Relaxed crystal structures

Cu4Ga (I4/m), relaxed in r2SCAN:
{"group": "I4/m", "cell": {"a": 5.775, "c": 3.598}, "sites": [["Ga", "2a", 0, 0, 0], ["Cu", "8h", 0.1969, 0.3984, 0]]}

Mn4Pt (C2/m), relaxed in r2SCAN:
{"group": "C2/m", "cell": {"a": 8.476, "b": 3.906, "c": 5.941, "beta": 131.97}, "sites": [["Mn", "4i", 0.2106, 0, 0.6031], ["Mn", "4i", 0.3933, 0, 0.2007], ["Pt", "2a", 0, 0, 0]]}

PdCu4 (I4/m), relaxed in r2SCAN:
{"group": "I4/m", "cell": {"a": 5.76, "c": 3.677}, "sites": [["Pd", "2a", 0, 0, 0], ["Cu", "8h", 0.1961, 0.4045, 0]]}
